Relaxed surfaces of Mo2CoAs3 (P21/m)

Miller indices refer to the conventional cell with roughly a = 8.6 Å, b = 3.4 Å, c = 13.3 Å, beta = 105.0°. A slab's termination, or an adsorbate's site, needn't be the most stable one. Unless it was free, the lattice is the bulk crystal's, which may come from another functional.

A (001) slab (24 As, 8 Co and 16 Mo atoms), relaxed in RPBE:
48
Lattice="6.8294 0 0 -3.4149 8.6645 0 0 0 26.6427" pbc="T T F"
As 2.559 1.896 7.272
As 5.974 1.896 7.272
Mo 0.852 0.085 8.131
Mo 4.267 0.085 8.131
As -0.854 6.597 8.085
As 2.561 6.597 8.085
Co -0.854 4.236 8.431
Co 2.56 4.236 8.431
Mo 2.561 1.71 9.793
Mo 5.976 1.71 9.793
Co 0.853 6.239 9.837
Co 4.268 6.239 9.837
As 0.853 3.807 9.913
As 4.268 3.807 9.913
As -2.561 8.639 10.608
As 0.853 8.639 10.608
As -0.854 6.455 11.574
As 2.561 6.455 11.574
As -0.854 2.818 12.201
As 2.561 2.818 12.201
Mo 0.853 4.77 12.482
Mo 4.268 4.77 12.482
Mo 2.561 0.3 12.576
Mo 5.976 0.3 12.576
Mo 0.853 2.168 14.067
Mo 4.268 2.168 14.067
Mo -0.854 6.362 14.16
Mo 2.561 6.362 14.16
As -2.561 8.315 14.441
As 0.853 8.315 14.441
As 0.854 4.677 15.069
As 4.268 4.677 15.069
As -0.854 2.493 16.035
As 2.561 2.493 16.035
As -0.853 7.326 16.73
As 2.561 7.326 16.73
Mo 0.854 0.757 16.849
Mo 4.268 0.757 16.849
Co -0.854 4.893 16.806
Co 2.561 4.893 16.806
Co -2.561 6.896 18.212
Co 0.854 6.896 18.212
Mo -0.852 2.383 18.512
Mo 2.563 2.383 18.512
As 0.853 4.535 18.557
As 4.268 4.535 18.557
As 0.855 0.572 19.371
As 4.27 0.572 19.371

A (001) slab with H added as an adsorbate (24 As, 8 Co, 1 H and 16 Mo atoms), relaxed in RPBE with the first 24 atoms held:
49
Lattice="6.8294 0 0 3.4145 8.6645 0 0 0 26.6427" pbc="T T F"
As 2.559 1.896 6.022
As 5.974 1.896 6.022
As 5.975 6.597 6.835
As 9.39 6.597 6.835
Mo 0.852 0.085 6.881
Mo 4.267 0.085 6.881
Co 2.56 4.236 7.181
Co 5.975 4.236 7.181
Mo 2.561 1.71 8.543
Mo 5.976 1.71 8.543
Co 4.268 6.239 8.587
Co 7.683 6.239 8.587
As 4.268 3.807 8.663
As 7.682 3.807 8.663
As 4.268 8.639 9.358
As 7.683 8.639 9.358
As 2.561 6.455 10.324
As 5.975 6.455 10.324
As 2.561 2.818 10.951
As 5.976 2.818 10.951
Mo 4.268 4.77 11.232
Mo 7.683 4.77 11.232
Mo 2.561 0.3 11.326
Mo 5.976 0.3 11.326
Mo 4.272 2.173 12.818
Mo 7.68 2.172 12.816
Mo 2.561 6.362 12.889
Mo 5.976 6.366 12.92
As 4.284 8.316 13.195
As 7.666 8.317 13.196
As 4.27 4.684 13.816
As 7.682 4.683 13.815
As 2.559 2.477 14.789
As 5.977 2.507 14.777
As 9.39 7.385 15.334
Co 2.559 4.918 15.518
Mo 0.836 0.754 15.61
Mo 4.287 0.758 15.61
Co 5.978 4.915 15.551
As 5.976 7.315 15.765
Co 3.967 6.964 17.064
Co 7.985 6.969 17.065
Mo 5.986 2.438 17.24
Mo 2.554 2.433 17.267
As 4.229 4.572 17.292
As 7.722 4.577 17.297
H 9.39 6.925 17.987
As 0.825 0.642 18.135
As 4.299 0.658 18.136

A (001) slab with H added as an adsorbate (24 As, 8 Co, 1 H and 16 Mo atoms), relaxed in RPBE with the first 24 atoms held:
49
Lattice="6.8294 0 0 3.4145 8.6645 0 0 0 26.6427" pbc="T T F"
As 2.559 1.896 6.022
As 5.974 1.896 6.022
As 5.975 6.597 6.835
As 9.39 6.597 6.835
Mo 0.852 0.085 6.881
Mo 4.267 0.085 6.881
Co 2.56 4.236 7.181
Co 5.975 4.236 7.181
Mo 2.561 1.71 8.543
Mo 5.976 1.71 8.543
Co 4.268 6.239 8.587
Co 7.683 6.239 8.587
As 4.268 3.807 8.663
As 7.682 3.807 8.663
As 4.268 8.639 9.358
As 7.683 8.639 9.358
As 2.561 6.455 10.324
As 5.975 6.455 10.324
As 2.561 2.818 10.951
As 5.976 2.818 10.951
Mo 4.268 4.77 11.232
Mo 7.683 4.77 11.232
Mo 2.561 0.3 11.326
Mo 5.976 0.3 11.326
Mo 0.854 2.165 12.814
Mo 4.269 2.172 12.819
Mo 2.56 6.366 12.914
Mo 5.977 6.365 12.913
As 4.268 8.311 13.189
As 7.683 8.318 13.204
As 4.269 4.682 13.822
As 7.684 4.668 13.789
As 2.553 2.487 14.783
As 5.984 2.485 14.784
Co 2.527 4.917 15.53
Co 6.013 4.915 15.524
As 5.975 7.345 15.503
As 9.39 7.345 15.51
Mo 0.855 0.743 15.602
Mo 4.266 0.777 15.606
Co 7.678 6.966 16.994
Co 4.275 7.01 17.111
As 4.272 4.609 17.18
Mo 2.567 2.459 17.259
Mo 5.974 2.461 17.26
As 7.682 4.598 17.321
As 0.855 0.668 18.119
As 4.27 0.668 18.135
H 4.297 6.498 18.539

A (001) slab with Cl added as an adsorbate (24 As, 1 Cl, 8 Co and 16 Mo atoms), relaxed in RPBE with the first 24 atoms held:
49
Lattice="6.8294 0 0 3.4145 8.6645 0 0 0 26.6427" pbc="T T F"
As 2.559 1.896 6.022
As 5.974 1.896 6.022
As 5.975 6.597 6.835
As 9.39 6.597 6.835
Mo 0.852 0.085 6.881
Mo 4.267 0.085 6.881
Co 2.56 4.236 7.181
Co 5.975 4.236 7.181
Mo 2.561 1.71 8.543
Mo 5.976 1.71 8.543
Co 4.268 6.239 8.587
Co 7.683 6.239 8.587
As 4.268 3.807 8.663
As 7.682 3.807 8.663
As 4.268 8.639 9.358
As 7.683 8.639 9.358
As 2.561 6.455 10.324
As 5.975 6.455 10.324
As 2.561 2.818 10.951
As 5.976 2.818 10.951
Mo 4.268 4.77 11.232
Mo 7.683 4.77 11.232
Mo 2.561 0.3 11.326
Mo 5.976 0.3 11.326
Mo 0.858 2.163 12.808
Mo 4.265 2.163 12.808
Mo 2.561 6.38 12.909
Mo 5.977 6.367 12.924
As 4.284 8.318 13.22
As 7.667 8.318 13.22
As 4.255 4.673 13.781
As 7.698 4.673 13.783
As 5.976 2.477 14.746
As 2.562 2.428 14.773
Co 5.975 4.898 15.423
Co 2.563 4.967 15.477
As 9.391 7.38 15.473
Mo 0.829 0.768 15.646
Mo 4.296 0.768 15.646
As 5.974 7.271 15.994
Mo 2.564 2.609 17.217
Mo 5.973 2.571 17.204
As 4.275 4.696 17.155
As 7.678 4.695 17.152
Co 4.003 7.181 17.299
Co 7.946 7.179 17.296
As 0.864 0.907 18.175
As 4.258 0.903 18.175
Cl 9.389 6.823 19.047

A (001) slab with Cl added as an adsorbate (24 As, 1 Cl, 8 Co and 16 Mo atoms), relaxed in RPBE with the first 24 atoms held:
49
Lattice="6.8294 0 0 3.4145 8.6645 0 0 0 26.6427" pbc="T T F"
As 2.559 1.896 6.022
As 5.974 1.896 6.022
As 5.975 6.597 6.835
As 9.39 6.597 6.835
Mo 0.852 0.085 6.881
Mo 4.267 0.085 6.881
Co 2.56 4.236 7.181
Co 5.975 4.236 7.181
Mo 2.561 1.71 8.543
Mo 5.976 1.71 8.543
Co 4.268 6.239 8.587
Co 7.683 6.239 8.587
As 4.268 3.807 8.663
As 7.682 3.807 8.663
As 4.268 8.639 9.358
As 7.683 8.639 9.358
As 2.561 6.455 10.324
As 5.975 6.455 10.324
As 2.561 2.818 10.951
As 5.976 2.818 10.951
Mo 4.268 4.77 11.232
Mo 7.683 4.77 11.232
Mo 2.561 0.3 11.326
Mo 5.976 0.3 11.326
Mo 0.873 2.168 12.825
Mo 4.25 2.169 12.825
Mo 5.976 6.35 12.892
Mo 2.562 6.355 12.92
As 4.267 8.31 13.181
As 7.684 8.31 13.181
As 4.249 4.671 13.816
As 7.703 4.67 13.816
As 5.976 2.469 14.793
As 2.561 2.508 14.853
As 5.976 7.337 15.424
Co 5.976 4.918 15.474
As 9.39 7.302 15.494
Mo 0.878 0.744 15.584
Mo 4.244 0.745 15.584
Co 2.558 4.849 15.704
Co 4.313 6.843 16.925
Co 7.638 6.851 16.93
Mo 5.98 2.338 17.287
As 4.389 4.514 17.288
As 7.558 4.523 17.29
Mo 2.564 2.263 17.431
As 0.823 0.44 18.088
As 4.303 0.446 18.089
Cl 2.554 3.065 19.695

A (001) slab (24 As, 8 Co and 16 Mo atoms), relaxed in RPBE with the first 24 atoms held:
48
Lattice="6.8294 0 0 3.4145 8.6645 0 0 0 26.6427" pbc="T T F"
As 2.559 1.896 6.022
As 5.974 1.896 6.022
As 5.975 6.597 6.835
As 9.39 6.597 6.835
Mo 0.852 0.085 6.881
Mo 4.267 0.085 6.881
Co 2.56 4.236 7.181
Co 5.975 4.236 7.181
Mo 2.561 1.71 8.543
Mo 5.976 1.71 8.543
Co 4.268 6.239 8.587
Co 7.683 6.239 8.587
As 4.268 3.807 8.663
As 7.682 3.807 8.663
As 4.268 8.639 9.358
As 7.683 8.639 9.358
As 2.561 6.455 10.324
As 5.975 6.455 10.324
As 2.561 2.818 10.951
As 5.976 2.818 10.951
Mo 4.268 4.77 11.232
Mo 7.683 4.77 11.232
Mo 2.561 0.3 11.326
Mo 5.976 0.3 11.326
Mo 4.269 2.171 12.816
Mo 7.683 2.171 12.817
Mo 2.561 6.366 12.912
Mo 5.976 6.367 12.908
As 4.268 8.318 13.193
As 7.683 8.317 13.193
As 4.268 4.682 13.817
As 7.684 4.682 13.817
As 2.561 2.502 14.78
As 5.975 2.499 14.783
Co 5.976 4.898 15.547
As 5.976 7.332 15.481
As 9.392 7.329 15.488
Mo 0.855 0.766 15.598
Mo 4.267 0.765 15.597
Co 2.563 4.892 15.558
Co 4.274 6.91 16.968
Co 7.68 6.908 16.965
Mo 2.566 2.388 17.257
Mo 5.98 2.394 17.26
As 4.274 4.545 17.307
As 7.68 4.544 17.307
As 0.858 0.583 18.121
As 4.274 0.58 18.12
